Relaxed structures from a DFT study of these cases:
- tricarbonyl(trimethylenemethane)ruthenium adsorbed on AlN(0001), with NH2 on three in four of the top Al atoms and NH3 on the rest
- the reaction Ru(tmm)(CO)3 → Ru(tmm)(CO)2* + CO (Ru(tmm)(CO)3 = tricarbonyl(trimethylenemethane)ruthenium) on AlN(0001), with NH2 on three in four of the top Al atoms and NH3 on the rest
- the reaction N-H* + Ru(tmm)(CO)3 → N-Ru(CO)3(tmm·H)* (with one of the surface's NH2 pulled off it and onto the Ru in the product's settled form, so that the unit has no bond to the surface; Ru(tmm)(CO)3 = tricarbonyl(trimethylenemethane)ruthenium) on AlN(0001), with NH2 on three in four of the top Al atoms and NH3 on the rest

They can include metastable forms and reference structures, such as a clean host or a free molecule. Learned potentials proposed many of the starting structures, and made any amorphous part.

A slab (Al48C7H42N60O3Ru), relaxed in r2SCAN+rVV10 with the first 57 atoms held:
161
Lattice="10.7517 0 0 -5.3759 9.3113 0 0 0 32.5" pbc="T T F"
H 1.787 0.009 6
H -0.886 1.552 6
H 1.786 3.095 6
H 7.163 3.113 6
H 4.49 4.656 6
H 1.787 6.216 6
H 7.163 6.199 6
H -0.885 7.759 6
H 1.787 9.303 6
N 7.169 0.002 7.022
N 4.48 1.552 7.023
N 9.854 1.552 7.022
N 1.793 3.106 7.022
N 7.169 3.103 7.022
N -0.896 4.656 7.023
N 4.478 4.656 7.022
N -3.583 6.209 7.023
N 1.793 6.206 7.022
N -0.897 7.76 7.023
N 4.48 7.759 7.023
N -3.583 9.31 7.023
Al 3.621 0.063 7.587
Al 0.896 1.552 7.617
Al 6.199 1.552 7.587
Al 3.62 3.04 7.587
Al -1.755 3.167 7.587
Al 0.823 4.656 7.587
Al 6.272 4.656 7.617
Al -1.755 6.144 7.587
Al 3.62 6.271 7.587
Al 0.896 7.76 7.617
Al 6.199 7.759 7.587
Al 3.621 9.248 7.587
N 3.584 0 9.482
N 8.96 0 9.482
N 0.896 1.552 9.482
N 6.272 1.552 9.482
N -1.792 3.104 9.482
N 3.584 3.104 9.482
N 0.896 4.656 9.482
N 6.272 4.656 9.482
N -1.792 6.208 9.482
N 3.584 6.208 9.482
N -4.48 7.759 9.482
N 0.896 7.759 9.482
Al 1.792 0 10.07
Al 7.168 0 10.07
Al -0.896 1.552 10.07
Al 4.48 1.552 10.07
Al 1.792 3.104 10.07
Al 7.168 3.104 10.07
Al -0.896 4.656 10.07
Al 4.48 4.656 10.07
Al -3.584 6.208 10.07
Al 1.792 6.208 10.07
Al -0.896 7.759 10.07
Al 4.48 7.759 10.07
N 1.791 0.005 11.948
N -0.89 1.552 11.947
N 7.164 3.11 11.947
N 7.163 6.204 11.948
N -0.89 7.758 11.947
N 1.789 9.306 11.947
N 4.478 1.553 11.957
N 1.79 3.103 11.954
N -0.894 4.657 11.957
N 4.482 4.654 11.954
N 1.792 6.211 11.954
N 4.48 7.757 11.957
Al 8.957 0.004 12.555
Al 0.898 1.553 12.582
Al 6.278 1.552 12.556
Al 3.58 3.108 12.571
Al 8.957 3.099 12.555
Al 0.902 4.658 12.57
Al 6.27 4.657 12.584
Al -1.798 6.213 12.558
Al 3.583 6.202 12.571
Al -4.473 7.762 12.559
Al 0.896 7.758 12.583
Al -1.793 9.304 12.559
N 8.956 0.005 14.431
N 6.279 1.552 14.432
N 8.955 3.099 14.431
N -1.803 6.212 14.436
N -4.471 7.767 14.438
N -1.79 9.3 14.437
N 0.899 1.554 14.462
N 3.577 3.101 14.461
N 0.897 4.663 14.458
N 6.268 4.658 14.464
N 3.59 6.204 14.46
N 0.896 7.756 14.464
Al 4.487 1.542 14.974
Al -0.907 4.655 14.969
Al 4.484 7.77 14.976
Al 1.799 0.008 15.073
Al 7.168 0.002 15.072
Al 9.853 1.55 15.065
Al 1.781 3.106 15.091
Al 7.169 3.103 15.071
Al 4.482 4.646 15.094
Al 1.8 6.216 15.093
Al 7.158 6.211 15.072
Al -0.893 7.75 15.073
N 7.11 0.006 16.933
N 1.881 0.081 16.935
N -0.862 1.501 16.926
N 4.523 1.451 16.905
N 1.644 3.151 16.94
N 7.202 3.162 16.933
N 4.517 4.52 16.94
N -0.997 4.67 16.904
N 7.061 6.244 16.935
N 1.899 6.304 16.938
N -0.871 7.643 16.935
N 4.549 7.846 16.909
H 5.367 0.916 17.187
H 3.66 0.976 17.222
H -0.065 2.075 17.209
H 6.311 3.564 17.23
H -1.886 4.205 17.174
H -0.979 5.657 17.216
H 5.392 7.334 17.223
H 1.825 8.347 17.237
H 4.596 8.844 17.19
H 1.09 0.582 17.327
H 4.584 2.388 17.306
H -0.209 4.148 17.292
H 7.029 5.308 17.325
H 3.708 7.434 17.312
H -0.042 8.075 17.329
H 7.897 0.465 17.377
H 9.1 1.947 17.379
H 7.216 2.257 17.39
H 1.791 4.05 17.379
H 3.699 4.173 17.419
H 2.623 5.775 17.404
H -2.875 6.656 17.376
H -1.631 8.147 17.379
H -3.549 8.483 17.38
H 2.048 2.428 17.521
H 4.975 5.207 17.522
H 1.084 6.353 17.533
H -0.716 2.536 19.476
H -2.059 3.796 19.487
O 5.313 2.335 19.778
O 3.28 8.353 19.755
C -1.499 3.042 20.028
C 8.365 0.022 20.271
C 6.296 2.042 20.288
Ru 7.934 1.645 21.188
C -1.391 3.139 21.449
H 0.007 1.487 21.579
H 7.643 4.453 21.617
C -0.795 2.007 22.087
C 8.208 3.671 22.108
C 7.145 0.809 22.715
H -0.782 1.965 23.169
H 8.178 3.667 23.19
O 6.696 0.334 23.654

A slab (Al48C7H42N60O3Ru), relaxed in r2SCAN+rVV10 with the first 57 atoms held:
161
Lattice="10.7517 0 0 -5.3759 9.3113 0 0 0 32.5" pbc="T T F"
H 1.787 0.009 6
H -0.886 1.552 6
H 1.786 3.095 6
H 7.163 3.113 6
H 4.49 4.656 6
H 1.787 6.216 6
H 7.163 6.199 6
H -0.885 7.759 6
H 1.787 9.303 6
N 7.169 0.002 7.022
N 4.48 1.552 7.023
N 9.854 1.552 7.022
N 1.793 3.106 7.022
N 7.169 3.103 7.022
N -0.896 4.656 7.023
N 4.478 4.656 7.022
N -3.583 6.209 7.023
N 1.793 6.206 7.022
N -0.897 7.76 7.023
N 4.48 7.759 7.023
N -3.583 9.31 7.023
Al 3.621 0.063 7.587
Al 0.896 1.552 7.617
Al 6.199 1.552 7.587
Al 3.62 3.04 7.587
Al -1.755 3.167 7.587
Al 0.823 4.656 7.587
Al 6.272 4.656 7.617
Al -1.755 6.144 7.587
Al 3.62 6.271 7.587
Al 0.896 7.76 7.617
Al 6.199 7.759 7.587
Al 3.621 9.248 7.587
N 3.584 0 9.482
N 8.96 0 9.482
N 0.896 1.552 9.482
N 6.272 1.552 9.482
N -1.792 3.104 9.482
N 3.584 3.104 9.482
N 0.896 4.656 9.482
N 6.272 4.656 9.482
N -1.792 6.208 9.482
N 3.584 6.208 9.482
N -4.48 7.759 9.482
N 0.896 7.759 9.482
Al 1.792 0 10.07
Al 7.168 0 10.07
Al -0.896 1.552 10.07
Al 4.48 1.552 10.07
Al 1.792 3.104 10.07
Al 7.168 3.104 10.07
Al -0.896 4.656 10.07
Al 4.48 4.656 10.07
Al -3.584 6.208 10.07
Al 1.792 6.208 10.07
Al -0.896 7.759 10.07
Al 4.48 7.759 10.07
N 1.797 0.008 11.95
N -0.891 1.554 11.947
N 1.786 3.103 11.949
N 7.169 3.109 11.947
N 4.48 4.653 11.946
N -3.583 6.204 11.95
N 4.476 1.549 11.957
N -0.895 4.657 11.963
N 1.789 6.215 11.955
N -0.892 7.756 11.951
N 4.483 7.756 11.951
N 1.786 9.304 11.954
Al 8.963 0.003 12.548
Al 0.896 1.554 12.583
Al 6.274 1.558 12.553
Al 3.575 3.107 12.564
Al 8.96 3.098 12.567
Al 0.904 4.658 12.57
Al 6.267 4.656 12.574
Al -1.794 6.213 12.57
Al 3.583 6.201 12.562
Al -4.47 7.764 12.554
Al 0.888 7.756 12.591
Al -1.789 9.3 12.569
N 6.274 1.564 14.427
N 3.568 3.099 14.442
N 6.261 4.658 14.443
N 3.587 6.203 14.444
N -4.466 7.774 14.426
N 3.589 9.308 14.419
N 0.895 1.553 14.458
N -1.786 3.1 14.455
N 0.905 4.671 14.452
N -1.794 6.217 14.462
N 0.877 7.761 14.488
N -1.774 9.289 14.461
Al 7.176 0.012 15.027
Al 4.486 1.554 14.968
Al -0.894 4.657 14.981
Al 4.492 7.76 14.959
Al 1.801 0.011 15.074
Al 9.857 1.537 15.091
Al 1.775 3.108 15.093
Al 7.172 3.119 15.072
Al 4.479 4.644 15.082
Al 1.804 6.22 15.09
Al 7.148 6.212 15.065
Al -0.907 7.75 15.117
N 1.929 0.144 16.908
N 7.207 0.175 16.865
N -0.801 1.419 16.94
N 4.407 1.575 16.894
N 7.178 3.058 16.902
N 1.643 3.165 16.922
N 4.441 4.474 16.92
N -0.827 4.777 16.919
N 6.934 6.192 16.888
N 1.721 6.28 16.936
O -1.09 7.625 16.92
N 4.576 7.762 16.894
H 3.489 1.142 17.144
H 7.22 1.19 17.063
H 0.026 5.328 17.148
H 5.434 7.2 17.13
H 4.447 2.565 17.185
H 4.666 8.74 17.217
H -0.05 2.004 17.301
H -0.71 3.863 17.349
H 3.54 4.237 17.317
H -1.622 5.261 17.334
H 6.915 5.251 17.262
H 3.756 7.316 17.299
H 2.643 9.098 17.324
H 1.067 0.411 17.366
H 5.138 1.072 17.382
H 6.359 3.382 17.4
H 1.38 7.094 17.425
H -3.062 8.68 17.429
H 9.129 1.566 17.507
H 1.954 2.408 17.512
H 7.975 3.237 17.488
H 1.573 4.014 17.46
H 4.927 5.116 17.53
H 2.4 5.821 17.526
H -3.249 6.739 17.521
H 0.782 8.942 17.831
C -0.93 7.751 18.224
N 0.075 8.541 18.563
H -3.809 9.024 19.452
O 7.512 4.25 19.576
C -2.688 5.271 19.577
H 0.233 8.653 19.552
Ru -1.887 6.909 19.96
H 6.051 7.534 20.055
C -3.792 8.127 20.057
C -0.235 6.122 20.403
H 3.646 0.425 20.499
O 0.78 5.64 20.663
C -1.748 8.843 21.115
C -2.985 8.136 21.239
H 6.96 6.274 22.004
C -2.915 6.908 21.96
H -1.061 8.83 21.953
H -2.23 6.831 22.795

A slab (Al48C7H42N60O3Ru), relaxed in r2SCAN+rVV10 with the first 57 atoms held:
161
Lattice="10.7517 0 0 -5.3759 9.3113 0 0 0 32.5" pbc="T T F"
H 1.787 0.009 6
H -0.886 1.552 6
H 1.786 3.095 6
H 7.163 3.113 6
H 4.49 4.656 6
H 1.787 6.216 6
H 7.163 6.199 6
H -0.885 7.759 6
H 1.787 9.303 6
N 7.169 0.002 7.022
N 4.48 1.552 7.023
N 9.854 1.552 7.022
N 1.793 3.106 7.022
N 7.169 3.103 7.022
N -0.896 4.656 7.023
N 4.478 4.656 7.022
N -3.583 6.209 7.023
N 1.793 6.206 7.022
N -0.897 7.76 7.023
N 4.48 7.759 7.023
N -3.583 9.31 7.023
Al 3.621 0.063 7.587
Al 0.896 1.552 7.617
Al 6.199 1.552 7.587
Al 3.62 3.04 7.587
Al -1.755 3.167 7.587
Al 0.823 4.656 7.587
Al 6.272 4.656 7.617
Al -1.755 6.144 7.587
Al 3.62 6.271 7.587
Al 0.896 7.76 7.617
Al 6.199 7.759 7.587
Al 3.621 9.248 7.587
N 3.584 0 9.482
N 8.96 0 9.482
N 0.896 1.552 9.482
N 6.272 1.552 9.482
N -1.792 3.104 9.482
N 3.584 3.104 9.482
N 0.896 4.656 9.482
N 6.272 4.656 9.482
N -1.792 6.208 9.482
N 3.584 6.208 9.482
N -4.48 7.759 9.482
N 0.896 7.759 9.482
Al 1.792 0 10.07
Al 7.168 0 10.07
Al -0.896 1.552 10.07
Al 4.48 1.552 10.07
Al 1.792 3.104 10.07
Al 7.168 3.104 10.07
Al -0.896 4.656 10.07
Al 4.48 4.656 10.07
Al -3.584 6.208 10.07
Al 1.792 6.208 10.07
Al -0.896 7.759 10.07
Al 4.48 7.759 10.07
N 1.791 0.007 11.945
N 7.162 6.203 11.946
N -0.889 7.757 11.946
N -0.893 1.549 11.951
N 4.481 1.554 11.958
N 1.787 3.103 11.951
N 7.169 3.108 11.951
N -0.894 4.654 11.957
N 4.483 4.652 11.951
N 1.794 6.213 11.951
N 4.478 7.759 11.958
N 1.787 9.31 11.952
Al 8.953 0.003 12.567
Al 0.895 1.553 12.581
Al 6.278 1.556 12.568
Al 3.576 3.107 12.566
Al 8.96 3.097 12.566
Al 0.903 4.662 12.565
Al 6.27 4.654 12.582
Al -1.797 6.212 12.552
Al 3.585 6.199 12.567
Al -4.474 7.763 12.552
Al 0.898 7.76 12.583
Al -1.792 9.305 12.554
N -1.783 3.095 14.45
N 0.903 4.675 14.45
N -1.803 6.212 14.427
N -4.471 7.769 14.426
N -1.789 9.299 14.429
N 0.896 1.552 14.459
N 6.275 1.565 14.453
N 3.565 3.099 14.451
N 6.269 4.654 14.46
N 3.598 6.193 14.452
N 0.898 7.76 14.463
N 3.571 9.307 14.451
Al 4.474 1.545 14.971
Al -0.898 4.664 14.966
Al 4.489 7.758 14.971
Al 1.801 0.004 15.065
Al 7.155 0.006 15.093
Al 9.858 1.537 15.087
Al 1.768 3.109 15.081
Al 7.179 3.115 15.089
Al 4.485 4.631 15.087
Al 1.81 6.224 15.085
Al 7.158 6.214 15.056
Al -0.896 7.749 15.063
N 1.877 0.094 16.927
N 7.004 0.054 16.938
N 9.897 1.386 16.928
N 4.423 1.477 16.903
N 1.58 3.16 16.921
N 7.302 3.227 16.935
N 4.54 4.447 16.931
N -0.93 4.743 16.897
N 7.045 6.23 16.917
N 1.94 6.366 16.927
N -0.858 7.649 16.93
N 4.579 7.751 16.903
H 1.028 0.563 17.241
H 5.217 0.904 17.217
H 3.524 1.031 17.181
H -1.823 4.343 17.216
H 7.092 5.257 17.22
H -0.867 5.743 17.175
H 5.412 7.192 17.179
H -0.031 8.163 17.235
H 4.686 8.725 17.214
H 4.51 2.432 17.264
H -0.147 4.19 17.259
H 3.709 7.354 17.269
H 7.197 0.905 17.443
H 9.074 1.112 17.442
H 7.951 2.626 17.42
H 1.805 4.021 17.396
H 3.687 4.223 17.424
H 2.565 5.749 17.424
H -2.915 6.668 17.372
H -1.624 8.142 17.376
H -3.531 8.509 17.4
H -0.333 2.079 17.45
H 1.89 2.387 17.495
H 6.44 3.305 17.46
H 5.075 5.1 17.489
H 1.111 6.502 17.49
H 1.974 8.568 17.458
H -1.375 6.58 19.4
H -2.89 5.542 19.472
O 8.593 1.961 19.845
O 1.775 4.617 19.799
C -2.024 5.94 19.988
C 9.091 2.864 20.346
C 0.753 4.499 20.305
Ru -0.928 4.406 21.208
C -2.093 6.12 21.403
H -0.184 7.146 21.496
H 7.016 4.721 21.626
C -0.861 6.489 22.029
C -2.852 5.129 22.101
C -0.277 3.518 22.772
H -0.816 6.532 23.11
H -2.855 5.139 23.184
O 0.092 3.023 23.736

A slab (Al48C7H42N60O3Ru), relaxed in r2SCAN+rVV10 with the first 57 atoms held:
161
Lattice="10.7517 0 0 -5.3759 9.3113 0 0 0 32.5" pbc="T T F"
H 1.787 0.009 6
H -0.886 1.552 6
H 1.786 3.095 6
H 7.163 3.113 6
H 4.49 4.656 6
H 1.787 6.216 6
H 7.163 6.199 6
H -0.885 7.759 6
H 1.787 9.303 6
N 7.169 0.002 7.022
N 4.48 1.552 7.023
N 9.854 1.552 7.022
N 1.793 3.106 7.022
N 7.169 3.103 7.022
N -0.896 4.656 7.023
N 4.478 4.656 7.022
N -3.583 6.209 7.023
N 1.793 6.206 7.022
N -0.897 7.76 7.023
N 4.48 7.759 7.023
N -3.583 9.31 7.023
Al 3.621 0.063 7.587
Al 0.896 1.552 7.617
Al 6.199 1.552 7.587
Al 3.62 3.04 7.587
Al -1.755 3.167 7.587
Al 0.823 4.656 7.587
Al 6.272 4.656 7.617
Al -1.755 6.144 7.587
Al 3.62 6.271 7.587
Al 0.896 7.76 7.617
Al 6.199 7.759 7.587
Al 3.621 9.248 7.587
N 3.584 0 9.482
N 8.96 0 9.482
N 0.896 1.552 9.482
N 6.272 1.552 9.482
N -1.792 3.104 9.482
N 3.584 3.104 9.482
N 0.896 4.656 9.482
N 6.272 4.656 9.482
N -1.792 6.208 9.482
N 3.584 6.208 9.482
N -4.48 7.759 9.482
N 0.896 7.759 9.482
Al 1.792 0 10.07
Al 7.168 0 10.07
Al -0.896 1.552 10.07
Al 4.48 1.552 10.07
Al 1.792 3.104 10.07
Al 7.168 3.104 10.07
Al -0.896 4.656 10.07
Al 4.48 4.656 10.07
Al -3.584 6.208 10.07
Al 1.792 6.208 10.07
Al -0.896 7.759 10.07
Al 4.48 7.759 10.07
N 1.799 0.01 11.949
N -0.89 1.553 11.949
N 1.786 3.102 11.949
N 7.169 3.107 11.946
N 4.479 4.653 11.945
N 7.167 6.205 11.949
N 4.481 7.758 11.949
N 4.477 1.549 11.961
N -0.895 4.655 11.962
N 1.789 6.216 11.954
N -0.891 7.758 11.95
N 1.785 9.306 11.956
Al -4.472 7.769 12.547
Al 8.961 0.004 12.55
Al 0.898 1.553 12.587
Al 6.275 1.559 12.56
Al 3.575 3.107 12.565
Al 8.958 3.097 12.568
Al 0.904 4.658 12.568
Al 6.266 4.653 12.571
Al -1.792 6.213 12.561
Al 3.583 6.202 12.559
Al 0.888 7.757 12.592
Al -1.789 9.3 12.576
N 6.276 1.568 14.438
N 3.568 3.101 14.442
N 6.261 4.654 14.438
N -1.791 6.217 14.447
N 3.588 6.205 14.441
N -4.469 7.783 14.415
N 3.585 9.308 14.423
N 0.898 1.551 14.463
N -1.789 3.098 14.457
N 0.905 4.67 14.45
N 0.877 7.761 14.489
N -1.773 9.286 14.473
Al 7.174 0.012 15.036
Al 4.485 1.556 14.972
Al -0.896 4.658 14.972
Al 7.148 6.216 15.027
Al 4.491 7.761 14.958
Al 1.8 0.01 15.09
Al 9.858 1.537 15.092
Al 1.776 3.107 15.094
Al 7.173 3.123 15.088
Al 4.48 4.647 15.081
Al 1.806 6.22 15.087
Al -0.904 7.74 15.12
N 6.94 6.219 16.842
N 1.948 0.131 16.927
N 7.187 0.171 16.877
N -0.801 1.411 16.939
N 4.406 1.598 16.895
N 7.191 3.075 16.93
N 1.646 3.168 16.923
N 4.444 4.49 16.917
N -0.819 4.747 16.902
N 1.736 6.272 16.935
O -1.063 7.545 16.924
N 4.592 7.769 16.888
H 7.222 1.183 17.083
H 0.021 5.307 17.141
H 5.462 7.216 17.112
H 3.492 1.165 17.154
H 4.445 2.592 17.174
H 6.914 5.278 17.212
H 4.673 8.752 17.203
H -0.044 1.98 17.311
H -0.664 3.826 17.306
H 3.553 4.236 17.326
H 3.787 7.316 17.311
H 2.604 9.069 17.348
H 1.109 0.385 17.434
H 5.138 1.103 17.389
H 6.375 3.406 17.429
H 1.586 4.029 17.443
H -1.608 5.197 17.364
H -3.175 6.737 17.432
H 1.41 7.095 17.419
H -2.996 8.683 17.435
H 9.128 1.558 17.504
H 1.959 2.421 17.526
H 8.001 3.282 17.492
H 4.949 5.096 17.548
H 2.464 5.843 17.489
H 0.707 8.973 17.842
C -0.888 7.654 18.228
N 0 8.574 18.567
H 0.653 5.028 19.477
O 6.617 4.941 19.576
C -3.205 5.635 19.567
H 0.177 8.663 19.555
H -0.708 3.919 20.025
Ru -1.687 6.642 19.965
C -0.251 4.903 20.064
C -2.651 8.202 20.41
H 1.112 7.097 20.651
O -3.237 9.154 20.686
C 0.187 6.979 21.208
C -0.379 5.668 21.266
H -2.161 4.631 21.941
C -1.631 5.575 21.941
H 0.063 7.634 22.063
H -1.814 6.222 22.79

A slab (Al48C7H42N60O3Ru), relaxed in r2SCAN+rVV10 with the first 57 atoms held:
161
Lattice="10.7517 0 0 -5.3759 9.3113 0 0 0 32.5" pbc="T T F"
H 1.787 0.009 6
H -0.886 1.552 6
H 1.786 3.095 6
H 7.163 3.113 6
H 4.49 4.656 6
H 1.787 6.216 6
H 7.163 6.199 6
H -0.885 7.759 6
H 1.787 9.303 6
N 7.169 0.002 7.022
N 4.48 1.552 7.023
N 9.854 1.552 7.022
N 1.793 3.106 7.022
N 7.169 3.103 7.022
N -0.896 4.656 7.023
N 4.478 4.656 7.022
N -3.583 6.209 7.023
N 1.793 6.206 7.022
N -0.897 7.76 7.023
N 4.48 7.759 7.023
N -3.583 9.31 7.023
Al 3.621 0.063 7.587
Al 0.896 1.552 7.617
Al 6.199 1.552 7.587
Al 3.62 3.04 7.587
Al -1.755 3.167 7.587
Al 0.823 4.656 7.587
Al 6.272 4.656 7.617
Al -1.755 6.144 7.587
Al 3.62 6.271 7.587
Al 0.896 7.76 7.617
Al 6.199 7.759 7.587
Al 3.621 9.248 7.587
N 3.584 0 9.482
N 8.96 0 9.482
N 0.896 1.552 9.482
N 6.272 1.552 9.482
N -1.792 3.104 9.482
N 3.584 3.104 9.482
N 0.896 4.656 9.482
N 6.272 4.656 9.482
N -1.792 6.208 9.482
N 3.584 6.208 9.482
N -4.48 7.759 9.482
N 0.896 7.759 9.482
Al 1.792 0 10.07
Al 7.168 0 10.07
Al -0.896 1.552 10.07
Al 4.48 1.552 10.07
Al 1.792 3.104 10.07
Al 7.168 3.104 10.07
Al -0.896 4.656 10.07
Al 4.48 4.656 10.07
Al -3.584 6.208 10.07
Al 1.792 6.208 10.07
Al -0.896 7.759 10.07
Al 4.48 7.759 10.07
N -0.89 1.551 11.947
N 1.789 3.098 11.947
N 7.166 3.11 11.948
N 4.486 4.655 11.948
N 1.789 6.213 11.947
N 1.788 9.308 11.948
N 1.792 0.003 11.954
N 4.48 1.55 11.957
N -0.898 4.657 11.957
N 7.165 6.207 11.954
N -0.894 7.759 11.954
N 4.482 7.76 11.956
Al 8.955 0.004 12.557
Al 0.896 1.55 12.583
Al 6.278 1.555 12.559
Al 3.581 3.108 12.558
Al 8.958 3.097 12.558
Al 0.903 4.656 12.554
Al 6.274 4.657 12.584
Al -1.797 6.212 12.57
Al 3.581 6.202 12.555
Al -4.475 7.762 12.571
Al 0.894 7.76 12.582
Al -1.792 9.306 12.572
N 8.95 0.003 14.433
N 6.281 1.56 14.438
N 3.581 3.11 14.435
N 8.961 3.093 14.436
N 0.905 4.654 14.43
N 3.579 6.201 14.43
N 0.896 1.549 14.464
N 6.275 4.659 14.464
N -1.799 6.206 14.458
N -4.48 7.767 14.46
N 0.892 7.76 14.462
N -1.786 9.308 14.462
Al 4.485 1.563 14.98
Al -0.888 4.648 14.965
Al 4.467 7.757 14.973
Al 1.798 0.009 15.094
Al 7.16 0.001 15.068
Al 9.857 1.542 15.07
Al 1.792 3.106 15.073
Al 7.175 3.112 15.073
Al 4.477 4.656 15.071
Al 1.794 6.206 15.07
Al 7.157 6.212 15.093
Al -0.892 7.75 15.093
N 7.064 0.037 16.926
N 1.899 0.099 16.941
N 9.878 1.432 16.93
N 4.544 1.636 16.916
N 1.727 3.102 16.937
N 7.255 3.186 16.939
N -0.849 4.563 16.897
N 4.512 4.603 16.932
N 7.033 6.248 16.94
N 1.823 6.257 16.93
N -0.863 7.615 16.941
N 4.367 7.766 16.905
H 5.387 1.128 17.234
H 1.819 2.126 17.226
H 4.584 2.635 17.197
H -0.004 4.025 17.174
H -1.714 4.088 17.205
H 5.309 5.168 17.227
H 0.94 6.671 17.231
H 3.478 7.303 17.181
H 4.386 8.752 17.218
H 3.7 1.216 17.308
H -0.038 1.852 17.324
H 6.447 3.667 17.322
H -0.789 5.506 17.286
H 5.149 7.249 17.306
H 1.638 8.42 17.332
H 7.88 0.445 17.37
H 9.124 1.929 17.392
H 7.21 2.27 17.374
H 2.513 3.557 17.387
H 3.724 5.05 17.387
H 1.827 5.351 17.384
H -3.611 7.132 17.416
H -1.701 7.277 17.393
H -2.761 8.855 17.389
H 1.078 0.109 17.529
H 7.403 5.508 17.52
H -0.424 8.31 17.531
H -0.498 3.121 19.444
H 8.497 3.674 19.439
O 5.194 8.75 19.771
O 6.026 0.912 19.883
C -1.426 3.245 19.991
C 9.85 0.171 20.28
C 7.064 1.072 20.338
Ru 8.742 1.437 21.187
C -1.37 3.405 21.409
H 0.606 2.523 21.552
H 7.265 3.85 21.574
C -0.342 2.653 22.059
C 8.115 3.399 22.072
C 8.417 0.358 22.73
H -0.31 2.639 23.141
H 8.092 3.403 23.154
O 2.862 9.06 23.682

A slab (Al48C7H42N60O3Ru), relaxed in r2SCAN+rVV10 with the first 57 atoms held:
161
Lattice="10.7517 0 0 -5.3759 9.3113 0 0 0 32.5" pbc="T T F"
H 1.787 0.009 6
H -0.886 1.552 6
H 1.786 3.095 6
H 7.163 3.113 6
H 4.49 4.656 6
H 1.787 6.216 6
H 7.163 6.199 6
H -0.885 7.759 6
H 1.787 9.303 6
N 7.169 0.002 7.022
N 4.48 1.552 7.023
N 9.854 1.552 7.022
N 1.793 3.106 7.022
N 7.169 3.103 7.022
N -0.896 4.656 7.023
N 4.478 4.656 7.022
N -3.583 6.209 7.023
N 1.793 6.206 7.022
N -0.897 7.76 7.023
N 4.48 7.759 7.023
N -3.583 9.31 7.023
Al 3.621 0.063 7.587
Al 0.896 1.552 7.617
Al 6.199 1.552 7.587
Al 3.62 3.04 7.587
Al -1.755 3.167 7.587
Al 0.823 4.656 7.587
Al 6.272 4.656 7.617
Al -1.755 6.144 7.587
Al 3.62 6.271 7.587
Al 0.896 7.76 7.617
Al 6.199 7.759 7.587
Al 3.621 9.248 7.587
N 3.584 0 9.482
N 8.96 0 9.482
N 0.896 1.552 9.482
N 6.272 1.552 9.482
N -1.792 3.104 9.482
N 3.584 3.104 9.482
N 0.896 4.656 9.482
N 6.272 4.656 9.482
N -1.792 6.208 9.482
N 3.584 6.208 9.482
N -4.48 7.759 9.482
N 0.896 7.759 9.482
Al 1.792 0 10.07
Al 7.168 0 10.07
Al -0.896 1.552 10.07
Al 4.48 1.552 10.07
Al 1.792 3.104 10.07
Al 7.168 3.104 10.07
Al -0.896 4.656 10.07
Al 4.48 4.656 10.07
Al -3.584 6.208 10.07
Al 1.792 6.208 10.07
Al -0.896 7.759 10.07
Al 4.48 7.759 10.07
N 1.797 0.008 11.95
N -0.891 1.554 11.946
N 1.787 3.102 11.948
N 7.168 3.108 11.946
N 4.48 4.652 11.946
N 4.476 1.548 11.958
N -0.896 4.658 11.963
N -3.582 6.204 11.95
N 1.788 6.217 11.954
N -0.892 7.757 11.951
N 4.483 7.756 11.951
N 1.785 9.304 11.955
Al 8.962 0.004 12.546
Al 0.896 1.554 12.583
Al 6.274 1.558 12.555
Al 3.575 3.106 12.565
Al 8.958 3.098 12.566
Al 0.905 4.658 12.566
Al 6.268 4.654 12.573
Al -1.793 6.215 12.571
Al 3.583 6.2 12.559
Al -4.469 7.765 12.553
Al 0.886 7.757 12.593
Al -1.79 9.3 12.573
N 6.274 1.566 14.431
N 3.569 3.097 14.444
N 0.908 4.669 14.446
N 6.261 4.654 14.441
N 3.587 6.202 14.441
N -4.465 7.773 14.425
N 3.59 9.309 14.416
N 0.894 1.554 14.456
N -1.789 3.101 14.453
N -1.79 6.22 14.463
N 0.874 7.763 14.492
N -1.777 9.29 14.466
Al 7.179 0.013 15.023
Al 4.486 1.553 14.973
Al -0.889 4.656 14.969
Al 4.491 7.76 14.951
Al 1.796 0.013 15.08
Al 9.856 1.54 15.091
Al 1.776 3.106 15.092
Al 7.173 3.12 15.081
Al 4.479 4.643 15.079
Al 1.804 6.219 15.087
Al 7.148 6.207 15.057
Al -0.909 7.753 15.131
N 1.926 0.155 16.911
N 7.226 0.18 16.862
N -0.805 1.435 16.936
N 4.409 1.559 16.902
N 7.162 3.065 16.916
N 1.657 3.172 16.92
N 4.448 4.475 16.919
N -0.831 4.785 16.9
N 6.959 6.183 16.882
N 1.728 6.261 16.932
O -1.107 7.65 16.943
N 4.577 7.762 16.877
H 3.479 1.143 17.143
H 7.209 1.196 17.062
H 0.025 5.326 17.14
H 5.43 7.207 17.123
H 4.462 2.543 17.205
H 4.678 8.733 17.215
H -0.042 2.004 17.296
H -0.751 3.877 17.349
H 3.548 4.222 17.308
H -1.636 5.286 17.271
H 6.945 5.252 17.28
H 3.763 7.323 17.3
H 2.691 9.139 17.299
H 1.078 0.404 17.403
H 5.128 1.037 17.391
H 6.325 3.406 17.375
H 1.385 7.061 17.442
H -3.015 8.717 17.43
H 9.136 1.59 17.517
H 1.943 2.41 17.517
H 7.943 3.245 17.525
H 1.563 4.021 17.452
H 4.914 5.137 17.524
H 2.434 5.808 17.493
H -3.193 6.743 17.472
H 0.861 8.897 17.799
C -0.923 7.797 18.249
N 0.162 8.478 18.554
H 0.344 8.613 19.533
O -2.375 4.155 19.571
C -2.247 5.308 19.613
C -3.785 7.719 19.602
O 5.869 8.08 19.578
Ru -2.038 7.129 19.967
H 4.688 0.18 20.99
H 0.662 7.337 21.018
C -0.254 6.832 21.306
C -1.544 8.892 21.28
H 2.972 0.152 21.612
H -0.117 5.818 21.661
C -1.327 7.602 21.865
C -2.509 6.863 22.156
H -2.419 5.839 22.496
H -3.396 7.396 22.476
